Relaxed structures: Fddd TiGe2(111) on Pnma TiSi(210)

4 cells of TiGe2(111) on 2 of TiSi(210), with [1-10] along [001]; the film is strained by +0.4% and −0.2% in the plane and +0.2% along its normal. The learned potential PET-MAD placed the film on the substrate, for up to three pairs of terminations. DFT then relaxed up to 6 Å on each side of the interface, with the rest of the substrate held and the rest of the film rigid, and the same atoms of each slab alone.

The interface (48 Ge, 40 Si and 64 Ti atoms), relaxed in r2SCAN+rVV10:
152
Lattice="4.9881 0 0 0 19.4799 0 0 0 35.84" pbc="T T F"
Si 0.737 1.668 6.538
Si 1.755 6.538 6.538
Si 0.737 11.408 6.538
Si 1.755 16.278 6.538
Ti 1.88 4.033 6.978
Ti 0.613 8.901 6.976
Ti 1.88 13.773 6.978
Ti 0.613 18.641 6.976
Si 3.159 8.303 7.25
Si 3.159 18.043 7.25
Si 4.323 3.433 7.251
Si 4.323 13.173 7.251
Ti 3.141 1.139 7.395
Ti 4.34 6.01 7.397
Ti 3.141 10.879 7.395
Ti 4.34 15.75 7.397
Si 0.66 4.338 9.121
Si 1.832 9.208 9.119
Si 0.66 14.078 9.121
Si 1.832 18.948 9.119
Ti 0.654 1.777 9.207
Ti 1.839 6.647 9.207
Ti 0.654 11.517 9.207
Ti 1.839 16.387 9.207
Ti 3.108 3.752 9.717
Ti 4.372 8.623 9.718
Ti 3.108 13.492 9.717
Ti 4.372 18.363 9.718
Si 3.243 1.203 9.897
Si 4.238 6.073 9.898
Si 3.243 10.943 9.897
Si 4.238 15.813 9.898
Si 1.772 2.121 11.512
Si 0.722 6.991 11.512
Si 1.772 11.861 11.512
Si 0.722 16.731 11.512
Ti 0.639 4.425 11.659
Ti 1.855 9.295 11.659
Ti 0.639 14.165 11.659
Ti 1.855 19.035 11.659
Ti 4.349 1.549 12.15
Ti 3.133 6.419 12.15
Ti 4.349 11.289 12.15
Ti 3.133 16.159 12.15
Si 3.217 3.855 12.311
Si 4.269 8.724 12.313
Si 3.222 13.592 12.288
Si 4.258 18.462 12.288
Si 1.765 4.809 13.941
Si 0.747 9.679 13.928
Si 1.772 14.547 13.891
Si 0.718 19.415 13.894
Ti 1.844 2.253 14.082
Ti 0.65 7.126 14.098
Ti 1.895 11.98 14.083
Ti 0.617 16.844 14.069
Ti 4.345 4.237 14.643
Ti 3.15 9.121 14.635
Ti 4.36 14.003 14.58
Ti 3.12 18.861 14.592
Si 4.258 1.665 14.694
Si 3.223 6.536 14.721
Si 4.311 11.422 14.709
Si 3.184 16.292 14.69
Ti 0.626 0.014 16.384
Si 0.643 2.576 16.387
Si 1.835 7.479 16.421
Si 0.774 12.356 16.393
Ti 1.929 14.626 16.378
Si 1.724 17.2 16.369
Ti 1.828 4.848 16.498
Ti 0.594 9.723 16.469
Ti 3.069 2.04 16.923
Ti 4.291 16.657 16.943
Ti 4.401 6.912 16.955
Ti 3.204 11.796 16.959
Si 4.311 14.12 17.24
Si 3.111 18.966 17.239
Si 3.187 9.246 17.294
Si 4.309 4.326 17.351
Ge 4.786 1.009 18.532
Ge 2.676 6.041 18.546
Ge 1.43 10.921 18.522
Ge 1.08 15.681 18.498
Ge 1.756 3.101 19.059
Ge 0.551 7.898 19.233
Ge 3.081 17.582 19.288
Ge 4.302 12.662 19.356
Ti 2.027 0.489 19.592
Ti 0.503 5.303 19.629
Ti 4.262 10.107 19.639
Ti 3.255 15.008 19.634
Ti 4.379 2.436 20.596
Ti 0.669 16.988 20.648
Ti 3.136 7.284 20.656
Ti 1.939 12.108 20.678
Ge 3.093 4.641 20.825
Ge 1.878 9.497 20.823
Ge 0.728 14.353 20.806
Ge 4.447 19.244 20.83
Ge 1.926 1.833 21.793
Ge 0.66 6.667 21.841
Ge 4.428 11.49 21.892
Ge 3.182 16.387 21.867
Ge 0.634 4.061 22.198
Ge 4.383 8.917 22.23
Ge 3.201 13.79 22.224
Ge 1.944 18.683 22.186
Ge 4.422 1.089 23.12
Ge 3.152 5.947 23.132
Ge 1.931 10.811 23.147
Ge 0.698 15.684 23.128
Ti 3.186 3.372 23.48
Ti 1.928 8.235 23.491
Ti 0.717 13.105 23.497
Ti 4.471 17.981 23.485
Ti 1.986 0.453 24.471
Ti 0.739 5.323 24.471
Ti 4.48 10.193 24.471
Ti 3.233 15.063 24.471
Ge 0.732 2.707 24.756
Ge 4.473 7.577 24.756
Ge 3.226 12.447 24.756
Ge 1.979 17.317 24.756
Ge 3.267 4.678 25.77
Ge 2.02 9.548 25.77
Ge 0.773 14.418 25.77
Ge 4.514 19.288 25.77
Ge 3.222 2.064 26.124
Ge 1.975 6.934 26.124
Ge 0.728 11.804 26.124
Ge 4.469 16.674 26.124
Ge 0.776 4.062 26.92
Ge 4.518 8.932 26.92
Ge 3.271 13.802 26.92
Ge 2.023 18.672 26.92
Ti 0.762 1.442 27.418
Ti 4.503 6.312 27.418
Ti 3.256 11.182 27.418
Ti 2.01 16.052 27.418
Ti 3.243 3.443 28.311
Ti 1.996 8.313 28.311
Ti 0.749 13.183 28.311
Ti 4.49 18.053 28.311
Ge 3.383 0.925 28.737
Ge 2.136 5.795 28.737
Ge 0.889 10.665 28.737
Ge 4.63 15.535 28.737
Ge 0.685 3.644 29.365
Ge 4.426 8.514 29.365
Ge 3.179 13.384 29.365
Ge 1.933 18.254 29.365

The strained slab of Fddd TiGe2(111) alone (48 Ge and 24 Ti atoms), relaxed in r2SCAN+rVV10:
72
Lattice="4.9881 0 0 0 19.4799 0 0 0 24" pbc="T T F"
Ge 4.52 0.056 6.584
Ge 3.273 4.926 6.584
Ge 2.026 9.796 6.584
Ge 0.779 14.666 6.583
Ge 1.817 2.815 7.193
Ge 0.57 7.685 7.193
Ge 4.311 12.555 7.193
Ge 3.064 17.425 7.193
Ti 1.948 0.309 7.68
Ti 0.701 5.179 7.68
Ti 4.442 10.049 7.68
Ti 3.195 14.919 7.68
Ti 4.416 2.35 8.558
Ti 3.169 7.221 8.558
Ti 1.922 12.09 8.558
Ti 0.675 16.96 8.558
Ge 3.159 4.592 9.028
Ge 1.912 9.462 9.028
Ge 0.665 14.332 9.028
Ge 4.406 19.202 9.028
Ge 1.939 1.758 9.833
Ge 0.692 6.628 9.833
Ge 4.433 11.498 9.833
Ge 3.186 16.368 9.833
Ge 0.684 4.003 10.202
Ge 4.425 8.873 10.202
Ge 3.178 13.743 10.202
Ge 1.931 18.613 10.202
Ge 4.433 1.083 11.201
Ge 3.186 5.953 11.201
Ge 1.939 10.823 11.201
Ge 0.692 15.693 11.201
Ti 3.194 3.342 11.506
Ti 1.947 8.213 11.506
Ti 0.7 13.082 11.506
Ti 4.441 17.952 11.506
Ti 2.004 0.422 12.5
Ti 0.757 5.292 12.5
Ti 4.498 10.162 12.5
Ti 3.251 15.032 12.5
Ge 0.75 2.677 12.785
Ge 4.491 7.547 12.785
Ge 3.244 12.417 12.785
Ge 1.997 17.287 12.785
Ge 3.285 4.647 13.798
Ge 2.038 9.517 13.798
Ge 0.791 14.387 13.798
Ge 4.532 19.257 13.798
Ge 3.24 2.034 14.152
Ge 1.993 6.904 14.152
Ge 0.746 11.774 14.152
Ge 4.487 16.644 14.152
Ge 0.794 4.032 14.948
Ge 4.535 8.902 14.948
Ge 3.288 13.772 14.948
Ge 2.041 18.642 14.948
Ti 0.78 1.411 15.447
Ti 4.521 6.281 15.447
Ti 3.274 11.151 15.447
Ti 2.027 16.021 15.447
Ti 3.261 3.413 16.339
Ti 2.014 8.283 16.339
Ti 0.767 13.153 16.339
Ti 4.508 18.023 16.339
Ge 3.401 0.894 16.765
Ge 2.154 5.764 16.765
Ge 0.907 10.634 16.765
Ge 4.648 15.504 16.765
Ge 0.703 3.614 17.394
Ge 4.444 8.484 17.394
Ge 3.197 13.353 17.394
Ge 1.95 18.224 17.394
